Relaxed structures: C2/m Ni3Sn4(100) on Pbcn CaNb2O6(110)

4 cells of Ni3Sn4(100) on 1 of CaNb2O6(110), with [001] along [001]; the film is strained by +0.1% and −0.8% in the plane and +0.4% along its normal. The learned potential PET-MAD placed the film on the substrate, for up to three pairs of terminations. DFT then relaxed up to 6 Å on each side of the interface, with the rest of the substrate held and the rest of the film rigid, and the same atoms of each slab alone.

The interface (16 Ca, 32 Nb, 24 Ni, 96 O and 32 Sn atoms), relaxed in r2SCAN+rVV10:
200
Lattice="5.2063 0 0 0 16.0419 0 0 0 46.08" pbc="T T F"
O 2.836 6.628 6.517
O 4.968 14.653 6.522
O 2.981 1.198 7.519
O 2.115 3.981 7.481
O 4.828 9.22 7.522
O 0.492 12.005 7.477
Nb 3.407 5.324 7.583
Nb 4.403 13.344 7.587
Ca 1.301 7.726 7.844
Ca 1.301 15.747 7.846
O 0.021 5.855 8.087
O 2.584 13.878 8.093
O 4.548 3.49 8.632
O 3.265 11.512 8.628
Nb 3.544 1.841 9.056
Nb 4.265 9.862 9.057
Nb 0.984 4.408 9.222
O 2.513 5.886 9.155
Nb 1.621 12.429 9.223
O 0.092 13.904 9.159
O 5.121 0.772 9.342
O 2.688 8.793 9.34
O 1.928 2.832 9.884
O 0.677 10.855 9.882
O 2.49 0.375 10.074
O 0.11 8.398 10.079
O 0.508 5.133 10.809
Ca 3.946 6.64 10.804
O 2.099 13.151 10.811
Ca 3.863 14.661 10.803
Nb 1.017 1.117 11.113
Nb 1.586 9.139 11.113
O 4.535 2.263 11.283
O 3.275 10.287 11.28
O 2.115 7.614 11.873
O 0.489 15.632 11.872
O 3.11 4.738 11.971
O 4.7 12.759 11.972
O 1.956 2.015 12.552
O 0.647 10.036 12.552
Nb 3.644 3.204 12.704
Nb 4.165 11.225 12.704
O 4.716 7.201 12.893
O 3.093 15.222 12.893
Ca 1.302 5.694 13.115
Ca 1.302 13.715 13.115
O 5.147 3.885 13.698
O 2.663 11.906 13.698
O 4.56 1.45 14.03
O 3.25 9.47 14.03
O 2.544 3.606 14.425
O 0.059 11.627 14.425
Nb 4.165 7.821 14.472
Nb 3.644 15.842 14.472
Nb 1.041 2.435 14.71
Nb 1.562 10.456 14.71
O 2.663 6.651 14.757
O 5.147 14.672 14.757
O 1.956 0.786 15.153
O 0.647 8.807 15.153
O 0.059 6.372 15.485
O 2.544 14.393 15.485
Ca 3.905 4.563 16.067
Ca 3.905 12.584 16.067
O 0.49 3.055 16.289
O 2.113 11.076 16.289
Nb 1.562 7.053 16.478
Nb 1.041 15.074 16.478
O 4.56 0.221 16.63
O 3.25 8.241 16.63
O 2.113 5.537 17.239
O 0.49 13.558 17.239
O 3.093 2.668 17.3
O 4.716 10.689 17.3
O 0.647 7.985 17.909
O 1.956 16.006 17.909
Nb 3.644 1.152 18.061
Nb 4.165 9.173 18.061
O 4.716 5.15 18.251
O 3.093 13.171 18.251
Ca 1.302 3.642 18.472
Ca 1.302 11.663 18.472
O 5.147 1.833 19.055
O 2.663 9.854 19.055
O 3.25 7.419 19.387
O 4.56 15.44 19.387
O 2.544 1.555 19.783
Nb 4.165 5.77 19.829
O 0.059 9.576 19.783
Nb 3.644 13.791 19.829
Nb 1.041 0.384 20.067
O 2.663 4.599 20.114
Nb 1.562 8.405 20.067
O 5.147 12.62 20.114
O 0.647 6.756 20.51
O 1.956 14.777 20.51
O 0.059 4.321 20.842
O 2.544 12.342 20.842
Ca 3.905 2.512 21.425
Ca 3.905 10.533 21.425
O 0.49 1.004 21.646
O 2.113 9.025 21.646
Nb 1.562 5.002 21.836
Nb 1.041 13.023 21.836
O 3.25 6.19 21.988
O 4.56 14.211 21.988
O 3.072 0.61 22.642
O 2.122 3.486 22.58
O 0.484 11.507 22.584
O 4.739 8.623 22.682
O 0.687 5.936 23.297
O 1.926 13.963 23.266
Nb 4.21 7.087 23.411
Nb 3.599 15.123 23.398
O 4.743 3.172 23.602
O 3.071 11.176 23.591
Ca 1.272 1.592 23.789
Ca 1.334 9.637 23.844
O 5.074 15.869 24.418
O 2.755 7.845 24.466
O 3.297 5.428 24.714
O 4.488 13.418 24.726
O 2.478 15.545 25.132
Nb 4.223 3.775 25.211
O 0.156 7.506 25.181
Nb 3.584 11.75 25.211
O 2.706 2.512 25.356
O 5.07 10.537 25.411
Nb 0.953 14.391 25.44
Nb 1.676 6.396 25.517
O 1.879 12.764 25.925
O 0.708 4.756 25.981
O 0.083 2.322 26.14
O 2.399 10.301 26.09
Ca 3.972 0.531 26.474
Ca 3.949 8.687 26.482
O 0.347 14.985 26.987
Nb 1.705 2.968 27.053
O 3.229 4.163 27.119
O 2.262 7.085 27.094
Nb 0.943 11.142 27.195
O 4.471 12.082 27.295
O 2.194 1.365 27.767
O 0.309 9.652 28.062
Ni 2.962 12.032 28.6
Ni 3.136 4.25 28.945
Ni 2.708 7.568 28.882
Ni 2.919 0.405 29.159
Sn 4.615 6.148 29.639
Sn 3.84 9.891 29.585
Sn 3.936 14.197 29.62
Sn 4.542 2.213 29.689
Sn 1.24 12.109 30.446
Sn 1.392 4.096 30.692
Sn 1.212 0.006 30.837
Sn 1.254 8.106 30.808
Ni 3.882 12.07 31.227
Ni 3.817 8.053 31.336
Ni 3.848 0.073 31.417
Ni 3.925 4.123 31.387
Ni 0.139 10.116 31.92
Ni 0.153 14.034 31.997
Ni 0.224 2.094 32.136
Ni 0.207 6.069 32.162
Sn 2.776 2.084 32.609
Sn 2.767 6.09 32.631
Sn 2.699 10.174 32.579
Sn 2.723 14 32.58
Sn 5.03 8.12 33.749
Sn 5.047 12.076 33.725
Sn 5.031 0.035 33.776
Sn 5.046 4.069 33.812
Ni 1.227 2.063 34.612
Ni 1.227 6.074 34.612
Ni 1.227 10.084 34.612
Ni 1.227 14.095 34.612
Sn 2.611 0.057 35.472
Sn 2.611 4.068 35.472
Sn 2.611 8.079 35.472
Sn 2.611 12.089 35.472
Sn 4.941 2.063 36.636
Sn 4.941 6.074 36.636
Sn 4.941 10.084 36.636
Sn 4.941 14.095 36.636
Ni 2.318 2.064 37.128
Ni 2.318 6.074 37.128
Ni 2.318 10.085 37.128
Ni 2.318 14.095 37.128
Ni 3.863 0.056 37.904
Ni 3.863 4.067 37.904
Ni 3.863 8.077 37.904
Ni 3.863 12.088 37.904
Sn 1.228 0.061 38.584
Sn 1.228 4.071 38.584
Sn 1.228 8.082 38.584
Sn 1.228 12.092 38.584
Sn 3.462 2.064 39.574
Sn 3.462 6.074 39.574
Sn 3.462 10.085 39.574
Sn 3.462 14.095 39.574

The slab of Pbcn CaNb2O6(110) alone (16 Ca, 32 Nb and 96 O atoms), relaxed in r2SCAN+rVV10:
144
Lattice="5.2063 0 0 0 16.0419 0 0 0 34.56" pbc="T T F"
O 2.836 6.628 6.526
O 4.968 14.653 6.531
O 2.981 1.198 7.528
O 2.115 3.981 7.49
O 4.828 9.22 7.531
O 0.492 12.005 7.486
Nb 3.407 5.324 7.592
Nb 4.403 13.344 7.596
Ca 1.301 7.726 7.853
Ca 1.301 15.747 7.855
O 0.021 5.855 8.096
O 2.584 13.878 8.102
O 4.548 3.49 8.641
O 3.265 11.512 8.637
Nb 3.544 1.841 9.065
Nb 4.265 9.862 9.066
Nb 0.984 4.408 9.231
O 2.513 5.886 9.164
Nb 1.621 12.429 9.232
O 0.092 13.904 9.168
O 2.688 8.793 9.349
O 5.121 0.772 9.351
O 1.928 2.832 9.893
O 0.677 10.855 9.891
O 2.49 0.375 10.083
O 0.11 8.398 10.088
O 0.508 5.133 10.818
Ca 3.946 6.64 10.813
O 2.099 13.151 10.82
Ca 3.863 14.661 10.812
Nb 1.017 1.117 11.122
Nb 1.586 9.139 11.122
O 4.535 2.263 11.292
O 3.275 10.287 11.289
O 2.115 7.614 11.882
O 0.489 15.632 11.881
O 3.11 4.738 11.98
O 4.7 12.759 11.981
O 1.956 2.015 12.561
O 0.647 10.036 12.561
Nb 3.644 3.204 12.713
Nb 4.165 11.225 12.713
O 4.716 7.201 12.902
O 3.093 15.222 12.902
Ca 1.302 5.694 13.124
Ca 1.302 13.715 13.124
O 5.147 3.885 13.707
O 2.663 11.906 13.707
O 4.56 1.45 14.039
O 3.25 9.47 14.039
O 2.544 3.606 14.434
O 0.059 11.627 14.434
Nb 4.165 7.821 14.481
Nb 3.644 15.842 14.481
Nb 1.041 2.435 14.719
Nb 1.562 10.456 14.719
O 2.663 6.651 14.766
O 5.147 14.672 14.766
O 1.956 0.786 15.162
O 0.647 8.807 15.162
O 0.059 6.372 15.494
O 2.544 14.393 15.494
Ca 3.905 4.563 16.076
Ca 3.905 12.584 16.076
O 0.49 3.055 16.298
O 2.113 11.076 16.298
Nb 1.562 7.053 16.488
Nb 1.041 15.074 16.488
O 4.56 0.221 16.639
O 3.25 8.241 16.639
O 2.113 5.537 17.248
O 0.49 13.558 17.248
O 3.093 2.668 17.309
O 4.716 10.689 17.309
O 0.647 7.985 17.918
O 1.956 16.006 17.918
Nb 3.644 1.152 18.07
Nb 4.165 9.173 18.07
O 4.716 5.15 18.26
O 3.093 13.171 18.26
Ca 1.302 3.642 18.481
Ca 1.302 11.663 18.481
O 5.147 1.833 19.064
O 2.663 9.854 19.064
O 3.25 7.419 19.396
O 4.56 15.44 19.396
O 2.544 1.555 19.792
Nb 4.165 5.77 19.838
O 0.059 9.576 19.792
Nb 3.644 13.791 19.838
Nb 1.041 0.384 20.076
O 2.663 4.599 20.123
Nb 1.562 8.405 20.076
O 5.147 12.62 20.123
O 0.647 6.756 20.519
O 1.956 14.777 20.519
O 0.059 4.321 20.851
O 2.544 12.342 20.851
Ca 3.905 2.512 21.434
Ca 3.905 10.533 21.434
O 0.49 1.004 21.655
O 2.113 9.025 21.655
Nb 1.562 5.002 21.845
Nb 1.041 13.023 21.845
O 3.25 6.19 21.997
O 4.56 14.211 21.997
O 2.101 3.471 22.585
O 0.503 11.491 22.585
O 3.084 0.591 22.68
O 4.725 8.612 22.68
O 0.665 5.937 23.266
O 1.939 13.957 23.265
Nb 4.194 7.083 23.439
Nb 3.616 15.105 23.439
O 4.701 3.082 23.73
O 3.11 11.101 23.731
Ca 1.259 1.566 23.757
Ca 1.344 9.587 23.756
O 2.717 7.833 24.472
O 5.093 15.854 24.472
O 3.283 5.379 24.66
O 4.529 13.399 24.66
O 0.091 7.434 25.208
O 2.513 15.454 25.208
Nb 4.22 3.792 25.323
Nb 3.592 11.812 25.324
O 2.704 2.325 25.403
O 5.108 10.346 25.405
Nb 1.67 6.356 25.497
Nb 0.935 14.376 25.497
O 0.663 4.712 25.921
O 1.944 12.733 25.921
O 5.203 2.342 26.433
O 2.61 10.364 26.437
Ca 3.898 0.493 26.692
Ca 3.914 8.514 26.694
Nb 1.801 2.903 26.969
O 2.232 7.01 27.027
Nb 0.805 10.925 26.971
O 0.373 15.031 27.027
O 3.1 4.245 27.053
O 4.715 12.268 27.054
O 2.375 1.61 28.038
O 0.231 9.632 28.04

The strained slab of C2/m Ni3Sn4(100) alone (24 Ni and 32 Sn atoms), relaxed in r2SCAN+rVV10:
56
Lattice="5.2063 0 0 0 16.0419 0 0 0 24" pbc="T T F"
Ni 3.073 0.082 6.719
Ni 3.074 4.091 6.719
Ni 3.074 8.105 6.719
Ni 3.074 12.115 6.719
Sn 4.364 2.086 7.317
Sn 4.36 6.098 7.317
Sn 4.363 10.11 7.317
Sn 4.364 14.119 7.317
Sn 1.291 0.081 8.379
Sn 1.29 4.092 8.378
Sn 1.29 8.102 8.377
Sn 1.291 12.112 8.379
Ni 3.885 0.081 9.131
Ni 3.885 4.092 9.13
Ni 3.885 8.102 9.13
Ni 3.885 12.113 9.13
Ni 0.199 2.086 9.752
Ni 0.199 6.097 9.751
Ni 0.199 10.107 9.752
Ni 0.199 14.118 9.752
Sn 2.747 2.087 10.304
Sn 2.747 6.097 10.303
Sn 2.747 10.107 10.303
Sn 2.748 14.118 10.304
Sn 5.075 0.081 11.474
Sn 5.075 4.091 11.474
Sn 5.076 8.102 11.473
Sn 5.075 12.112 11.474
Ni 1.251 2.086 12.319
Ni 1.251 6.096 12.319
Ni 1.251 10.107 12.319
Ni 1.251 14.117 12.319
Sn 2.635 0.08 13.179
Sn 2.635 4.09 13.179
Sn 2.635 8.101 13.179
Sn 2.635 12.111 13.179
Sn 4.965 2.086 14.344
Sn 4.965 6.096 14.344
Sn 4.965 10.107 14.344
Sn 4.965 14.117 14.344
Ni 2.343 2.086 14.835
Ni 2.343 6.097 14.835
Ni 2.343 10.107 14.835
Ni 2.343 14.118 14.835
Ni 3.887 0.079 15.611
Ni 3.887 4.089 15.611
Ni 3.887 8.1 15.611
Ni 3.887 12.11 15.611
Sn 1.253 0.083 16.291
Sn 1.253 4.094 16.291
Sn 1.253 8.104 16.291
Sn 1.253 12.115 16.291
Sn 3.486 2.086 17.282
Sn 3.486 6.097 17.282
Sn 3.486 10.107 17.282
Sn 3.486 14.118 17.282

The interface (16 Ca, 32 Nb, 24 Ni, 96 O and 32 Sn atoms), relaxed in r2SCAN+rVV10:
200
Lattice="5.2063 0 0 0 16.0419 0 0 0 48" pbc="T T F"
O 2.836 6.628 7.41
O 4.968 14.653 7.415
O 2.981 1.198 8.413
O 2.115 3.981 8.375
O 4.828 9.22 8.415
O 0.492 12.005 8.371
Nb 3.407 5.324 8.476
Nb 4.403 13.344 8.48
Ca 1.301 7.726 8.737
Ca 1.301 15.747 8.74
O 0.021 5.855 8.98
O 2.584 13.878 8.986
O 4.548 3.49 9.525
O 3.265 11.512 9.522
Nb 3.544 1.841 9.949
O 2.513 5.886 10.048
Nb 4.265 9.862 9.951
Nb 0.984 4.408 10.116
Nb 1.621 12.429 10.117
O 0.092 13.904 10.052
O 5.121 0.772 10.235
O 2.688 8.793 10.233
O 1.928 2.832 10.778
O 0.677 10.855 10.776
O 2.49 0.375 10.967
O 0.11 8.398 10.972
O 0.508 5.133 11.703
Ca 3.946 6.64 11.697
O 2.099 13.151 11.704
Ca 3.863 14.661 11.697
Nb 1.017 1.117 12.006
Nb 1.586 9.139 12.006
O 4.535 2.263 12.177
O 3.275 10.287 12.174
O 2.115 7.614 12.766
O 0.489 15.632 12.766
O 3.11 4.738 12.864
O 4.7 12.759 12.866
O 1.956 2.015 13.445
O 0.647 10.036 13.445
Nb 3.644 3.204 13.597
Nb 4.165 11.225 13.597
O 4.716 7.201 13.787
O 3.093 15.222 13.787
Ca 1.302 5.694 14.008
Ca 1.302 13.715 14.008
O 5.147 3.885 14.591
O 2.663 11.906 14.591
O 4.56 1.45 14.923
O 3.25 9.47 14.923
O 2.544 3.606 15.319
O 0.059 11.627 15.319
Nb 4.165 7.821 15.365
Nb 3.644 15.842 15.365
Nb 1.041 2.435 15.604
Nb 1.562 10.456 15.604
O 2.663 6.651 15.65
O 5.147 14.672 15.65
O 1.956 0.786 16.046
O 0.647 8.807 16.046
O 0.059 6.372 16.378
O 2.544 14.393 16.378
Ca 3.905 4.563 16.961
Ca 3.905 12.584 16.961
O 0.49 3.055 17.182
O 2.113 11.076 17.182
Nb 1.562 7.053 17.372
Nb 1.041 15.074 17.372
O 4.56 0.221 17.524
O 3.25 8.241 17.524
O 2.113 5.537 18.133
O 0.49 13.558 18.133
O 3.093 2.668 18.194
O 4.716 10.689 18.194
O 0.647 7.985 18.803
O 1.956 16.006 18.803
Nb 3.644 1.152 18.954
Nb 4.165 9.173 18.954
O 4.716 5.15 19.144
O 3.093 13.171 19.144
Ca 1.302 3.642 19.365
Ca 1.302 11.663 19.365
O 5.147 1.833 19.948
O 2.663 9.854 19.948
O 3.25 7.419 20.28
O 4.56 15.44 20.28
O 2.544 1.555 20.676
Nb 4.165 5.77 20.723
O 0.059 9.576 20.676
Nb 3.644 13.791 20.723
Nb 1.041 0.384 20.961
O 2.663 4.599 21.008
Nb 1.562 8.405 20.961
O 5.147 12.62 21.008
O 0.647 6.756 21.403
O 1.956 14.777 21.403
O 0.059 4.321 21.735
O 2.544 12.342 21.735
Ca 3.905 2.512 22.318
Ca 3.905 10.533 22.318
O 0.49 1.004 22.54
O 2.113 9.025 22.54
Nb 1.562 5.002 22.729
Nb 1.041 13.023 22.729
O 3.25 6.19 22.881
O 4.56 14.211 22.881
O 2.116 3.484 23.481
O 4.73 8.629 23.499
O 0.489 11.502 23.478
O 3.062 0.613 23.567
O 0.674 5.941 24.148
O 1.935 13.95 24.178
Nb 4.206 7.111 24.288
Nb 3.616 15.132 24.298
O 4.714 3.151 24.51
O 3.087 11.097 24.626
Ca 1.274 1.649 24.745
Ca 1.294 9.578 24.664
O 2.758 7.878 25.318
O 5.102 15.858 25.303
O 3.323 5.415 25.616
O 4.562 13.415 25.588
O 0.158 7.557 25.983
Nb 4.226 3.745 26.135
O 2.503 15.516 26.069
Nb 3.65 11.808 26.176
Nb 1.661 6.367 26.337
O 5.189 10.539 26.343
O 2.74 2.494 26.352
Nb 0.967 14.407 26.359
O 0.704 4.759 26.825
O 1.95 12.783 26.859
O 0.182 2.306 27.026
O 2.698 10.422 27.333
Ca 3.857 0.692 27.427
Ca 3.915 8.543 27.381
O 2.249 7.012 27.86
O 0.307 15.098 27.878
Nb 0.995 11.005 28.012
Nb 1.691 3.075 28.127
O 4.652 12.252 28.095
O 3.287 4.127 28.177
O 0.468 9.389 28.716
O 2.253 1.541 28.973
Sn 4.782 3.89 29.971
Sn 4.724 7.409 30.168
Sn 4.686 12.203 30.232
Sn 5.025 15.622 30.179
Ni 1.103 1.758 30.564
Ni 0.743 9.895 30.556
Ni 1.011 5.684 31.004
Ni 1.082 13.8 31.156
Sn 2.256 7.816 31.614
Sn 2.48 3.762 31.691
Sn 2.307 11.684 31.653
Sn 2.518 15.781 31.673
Sn 4.819 1.802 32.726
Sn 4.685 9.712 32.745
Sn 4.686 5.787 32.92
Sn 4.725 13.787 33.044
Ni 2.194 1.747 33.262
Ni 2.101 9.751 33.296
Ni 2.111 5.774 33.392
Ni 2.139 13.748 33.42
Ni 3.62 3.73 34.145
Ni 3.606 11.725 34.147
Ni 3.553 7.798 34.189
Ni 3.64 15.841 34.158
Sn 1.022 3.739 34.669
Sn 0.983 7.786 34.665
Sn 1.008 11.701 34.689
Sn 1.045 15.846 34.672
Sn 3.29 1.751 35.864
Sn 3.29 5.762 35.864
Sn 3.29 9.772 35.864
Sn 3.29 13.783 35.864
Ni 4.687 3.756 36.673
Ni 4.687 7.767 36.673
Ni 4.687 11.777 36.673
Ni 4.687 15.788 36.673
Sn 0.869 1.75 37.514
Sn 0.869 5.761 37.514
Sn 0.869 9.771 37.514
Sn 0.869 13.782 37.514
Sn 3.292 3.754 38.831
Sn 3.292 7.764 38.831
Sn 3.292 11.775 38.831
Sn 3.292 15.785 38.831
Ni 0.653 3.755 39.135
Ni 0.653 7.766 39.135
Ni 0.653 11.776 39.135
Ni 0.653 15.787 39.135
Ni 2.143 1.749 39.813
Ni 2.143 5.759 39.813
Ni 2.143 9.77 39.813
Ni 2.143 13.78 39.813
Sn 4.832 1.75 40.602
Sn 4.832 5.76 40.602
Sn 4.832 9.771 40.602
Sn 4.832 13.781 40.602

The strained slab of C2/m Ni3Sn4(100) alone (24 Ni and 32 Sn atoms), relaxed in r2SCAN+rVV10:
56
Lattice="5.2063 0 0 0 16.0419 0 0 0 24" pbc="T T F"
Sn 5.04 3.776 6.725
Sn 5.04 7.787 6.725
Sn 5.04 11.797 6.725
Sn 5.04 15.807 6.725
Ni 1.056 1.771 7.645
Ni 1.056 5.781 7.645
Ni 1.056 9.792 7.645
Ni 1.056 13.802 7.645
Sn 2.569 3.776 8.318
Sn 2.569 7.786 8.318
Sn 2.569 11.797 8.318
Sn 2.569 15.807 8.318
Sn 4.739 1.771 9.556
Sn 4.739 5.781 9.556
Sn 4.739 9.792 9.556
Sn 4.739 13.802 9.556
Ni 2.162 1.771 10.019
Ni 2.162 5.781 10.019
Ni 2.162 9.792 10.019
Ni 2.162 13.802 10.019
Ni 3.62 3.776 10.88
Ni 3.62 7.787 10.88
Ni 3.62 11.797 10.88
Ni 3.62 15.807 10.88
Sn 1.041 3.776 11.347
Sn 1.041 7.786 11.347
Sn 1.041 11.797 11.347
Sn 1.041 15.807 11.347
Sn 3.309 1.771 12.547
Sn 3.309 5.781 12.547
Sn 3.309 9.792 12.547
Sn 3.309 13.802 12.547
Ni 4.707 3.776 13.356
Ni 4.707 7.787 13.356
Ni 4.707 11.797 13.356
Ni 4.707 15.807 13.356
Sn 0.889 1.77 14.197
Sn 0.889 5.78 14.197
Sn 0.889 9.791 14.197
Sn 0.889 13.801 14.197
Sn 3.311 3.773 15.514
Sn 3.311 7.784 15.514
Sn 3.311 11.794 15.514
Sn 3.311 15.805 15.514
Ni 0.673 3.775 15.818
Ni 0.673 7.785 15.818
Ni 0.673 11.796 15.818
Ni 0.673 15.806 15.818
Ni 2.162 1.768 16.496
Ni 2.162 5.779 16.496
Ni 2.162 9.789 16.496
Ni 2.162 13.8 16.496
Sn 4.852 1.769 17.285
Sn 4.852 5.78 17.285
Sn 4.852 9.79 17.285
Sn 4.852 13.801 17.285

The interface (16 Ca, 32 Nb, 24 Ni, 96 O and 32 Sn atoms), relaxed in r2SCAN+rVV10:
200
Lattice="5.2063 0 0 0 16.0419 0 0 0 48" pbc="T T F"
O 2.836 6.628 7.396
O 4.968 14.653 7.401
O 2.981 1.198 8.399
O 2.115 3.981 8.361
O 4.828 9.22 8.401
O 0.492 12.005 8.357
Nb 3.407 5.324 8.463
Nb 4.403 13.344 8.466
Ca 1.301 7.726 8.723
Ca 1.301 15.747 8.726
O 0.021 5.855 8.966
O 2.584 13.878 8.972
O 4.548 3.49 9.511
O 3.265 11.512 9.508
Nb 3.544 1.841 9.935
Nb 4.265 9.862 9.937
O 2.513 5.886 10.034
O 0.092 13.904 10.038
Nb 0.984 4.408 10.102
Nb 1.621 12.429 10.103
O 5.121 0.772 10.221
O 2.688 8.793 10.22
O 1.928 2.832 10.764
O 0.677 10.855 10.762
O 2.49 0.375 10.953
O 0.11 8.398 10.958
O 0.508 5.133 11.689
Ca 3.946 6.64 11.683
O 2.099 13.151 11.69
Ca 3.863 14.661 11.683
Nb 1.017 1.117 11.992
Nb 1.586 9.139 11.992
O 4.535 2.263 12.163
O 3.275 10.287 12.16
O 2.115 7.614 12.753
O 0.489 15.632 12.752
O 3.11 4.738 12.85
O 4.7 12.759 12.852
O 1.956 2.015 13.431
O 0.647 10.036 13.431
Nb 3.644 3.204 13.583
Nb 4.165 11.225 13.583
O 4.716 7.201 13.773
O 3.093 15.222 13.773
Ca 1.302 5.694 13.994
Ca 1.302 13.715 13.994
O 5.147 3.885 14.577
O 2.663 11.906 14.577
O 4.56 1.45 14.909
O 3.25 9.47 14.909
O 2.544 3.606 15.305
O 0.059 11.627 15.305
Nb 4.165 7.821 15.351
Nb 3.644 15.842 15.351
Nb 1.041 2.435 15.59
O 2.663 6.651 15.636
Nb 1.562 10.456 15.59
O 5.147 14.672 15.636
O 1.956 0.786 16.032
O 0.647 8.807 16.032
O 0.059 6.372 16.364
O 2.544 14.393 16.364
Ca 3.905 4.563 16.947
Ca 3.905 12.584 16.947
O 0.49 3.055 17.168
O 2.113 11.076 17.168
Nb 1.562 7.053 17.358
Nb 1.041 15.074 17.358
O 4.56 0.221 17.51
O 3.25 8.241 17.51
O 2.113 5.537 18.119
O 0.49 13.558 18.119
O 3.093 2.668 18.18
O 4.716 10.689 18.18
O 0.647 7.985 18.789
O 1.956 16.006 18.789
Nb 3.644 1.152 18.941
Nb 4.165 9.173 18.941
O 4.716 5.15 19.13
O 3.093 13.171 19.13
Ca 1.302 3.642 19.352
Ca 1.302 11.663 19.352
O 5.147 1.833 19.934
O 2.663 9.854 19.934
O 3.25 7.419 20.266
O 4.56 15.44 20.266
O 2.544 1.555 20.662
Nb 4.165 5.77 20.709
O 0.059 9.576 20.662
Nb 3.644 13.791 20.709
Nb 1.041 0.384 20.947
Nb 1.562 8.405 20.947
O 2.663 4.599 20.994
O 5.147 12.62 20.994
O 0.647 6.756 21.389
O 1.956 14.777 21.389
O 0.059 4.321 21.721
O 2.544 12.342 21.721
Ca 3.905 2.512 22.304
Ca 3.905 10.533 22.304
O 0.49 1.004 22.526
O 2.113 9.025 22.526
Nb 1.562 5.002 22.715
Nb 1.041 13.023 22.715
O 3.25 6.19 22.867
O 4.56 14.211 22.867
O 2.111 3.472 23.447
O 3.093 0.6 23.502
O 4.737 8.636 23.542
O 0.49 11.501 23.463
O 1.95 13.941 24.144
O 0.647 5.9 24.155
Nb 4.178 7.114 24.287
Nb 3.631 15.135 24.295
O 4.706 3.031 24.645
O 3.095 11.13 24.578
Ca 1.322 1.568 24.662
Ca 1.299 9.645 24.729
O 2.7 7.839 25.297
O 5.095 15.878 25.32
O 3.242 5.394 25.555
O 4.555 13.396 25.61
O 0.105 7.488 26.013
O 2.5 15.551 25.987
Nb 4.068 3.734 26.167
Nb 3.643 11.738 26.174
O 2.494 2.671 26.309
Nb 1.592 6.3 26.327
Nb 1.008 14.327 26.319
O 5.124 10.53 26.391
O 0.579 4.75 26.908
O 2.029 12.821 26.9
O 2.479 10.376 27.172
Ca 3.823 8.558 27.321
Ca 4.019 0.43 27.387
O 5.053 2.427 27.414
O 2.26 6.939 27.851
O 0.4 14.942 27.861
O 3.001 4.295 28.109
Nb 1.509 3.058 28.172
O 4.665 12.163 28.23
Nb 0.912 10.947 28.264
O 2.228 1.327 28.397
O 0.15 9.344 28.724
Sn 2.749 5.331 29.944
Ni 4.981 12.882 29.992
Sn 2.397 13.239 29.983
Sn 2.663 9.157 30.263
Sn 2.662 1.057 30.405
Ni 0.174 5.237 30.635
Ni 0.113 9.244 30.672
Ni 0.045 1.087 30.903
Ni 1.567 3.212 31.097
Ni 1.562 11.247 31.363
Ni 1.655 7.151 31.485
Ni 1.587 15.126 31.505
Sn 4.184 3.264 31.672
Sn 4.26 14.893 31.676
Sn 4.287 7.186 31.817
Sn 4.187 11.251 31.78
Sn 1.343 5.105 33.037
Sn 1.282 1.179 33.146
Sn 1.29 9.181 33.071
Sn 1.337 13.135 33.104
Ni 2.741 3.151 33.825
Ni 2.738 7.134 33.849
Ni 2.728 11.149 33.849
Ni 2.74 15.156 33.817
Sn 4.082 1.128 34.707
Sn 4.141 5.133 34.704
Sn 4.103 9.15 34.715
Sn 4.103 13.156 34.718
Sn 1.21 3.136 35.869
Sn 1.21 7.146 35.869
Sn 1.21 11.157 35.869
Sn 1.21 15.167 35.869
Ni 3.817 3.132 36.39
Ni 3.817 7.142 36.39
Ni 3.817 11.153 36.39
Ni 3.817 15.163 36.39
Ni 0.09 1.129 37.16
Ni 0.09 5.139 37.16
Ni 0.09 9.15 37.16
Ni 0.09 13.161 37.16
Sn 2.704 1.129 37.709
Sn 2.704 5.139 37.709
Sn 2.704 9.15 37.709
Sn 2.704 13.161 37.709
Sn 4.901 3.132 38.926
Sn 4.901 7.143 38.926
Sn 4.901 11.153 38.926
Sn 4.901 15.164 38.926
Ni 1.163 1.127 39.59
Ni 1.163 5.137 39.59
Ni 1.163 9.147 39.59
Ni 1.163 13.158 39.59
Sn 2.384 3.13 40.52
Sn 2.384 7.141 40.52
Sn 2.384 11.151 40.52
Sn 2.384 15.162 40.52

The strained slab of C2/m Ni3Sn4(100) alone (24 Ni and 32 Sn atoms), relaxed in r2SCAN+rVV10:
56
Lattice="5.2063 0 0 0 16.0419 0 0 0 24" pbc="T T F"
Sn 2.676 0.969 6.837
Sn 2.676 4.979 6.837
Sn 2.676 8.99 6.837
Sn 2.676 13 6.837
Ni 0.157 0.969 7.501
Ni 0.157 4.979 7.501
Ni 0.157 8.989 7.501
Ni 0.157 13 7.501
Ni 1.646 2.974 8.18
Ni 1.646 6.984 8.18
Ni 1.646 10.995 8.18
Ni 1.646 15.005 8.18
Sn 4.239 2.974 8.498
Sn 4.239 6.984 8.498
Sn 4.239 10.995 8.498
Sn 4.239 15.005 8.498
Sn 1.391 0.969 9.832
Sn 1.391 4.979 9.832
Sn 1.391 8.99 9.832
Sn 1.391 13 9.832
Ni 2.797 2.974 10.613
Ni 2.797 6.984 10.613
Ni 2.797 10.995 10.613
Ni 2.797 15.005 10.613
Sn 4.188 0.968 11.467
Sn 4.188 4.979 11.467
Sn 4.188 8.989 11.467
Sn 4.188 13 11.467
Sn 1.274 2.976 12.635
Sn 1.274 6.987 12.635
Sn 1.274 10.997 12.635
Sn 1.274 15.007 12.635
Ni 3.88 2.972 13.156
Ni 3.88 6.982 13.156
Ni 3.88 10.993 13.156
Ni 3.88 15.003 13.156
Ni 0.154 0.969 13.926
Ni 0.154 4.979 13.926
Ni 0.154 8.99 13.926
Ni 0.154 13.001 13.926
Sn 2.768 0.969 14.475
Sn 2.768 4.979 14.475
Sn 2.768 8.99 14.475
Sn 2.768 13.001 14.475
Sn 4.964 2.972 15.692
Sn 4.964 6.983 15.692
Sn 4.964 10.993 15.692
Sn 4.964 15.004 15.692
Ni 1.227 0.967 16.356
Ni 1.227 4.977 16.356
Ni 1.227 8.988 16.356
Ni 1.227 12.998 16.356
Sn 2.448 2.97 17.286
Sn 2.448 6.981 17.286
Sn 2.448 10.991 17.286
Sn 2.448 15.002 17.286
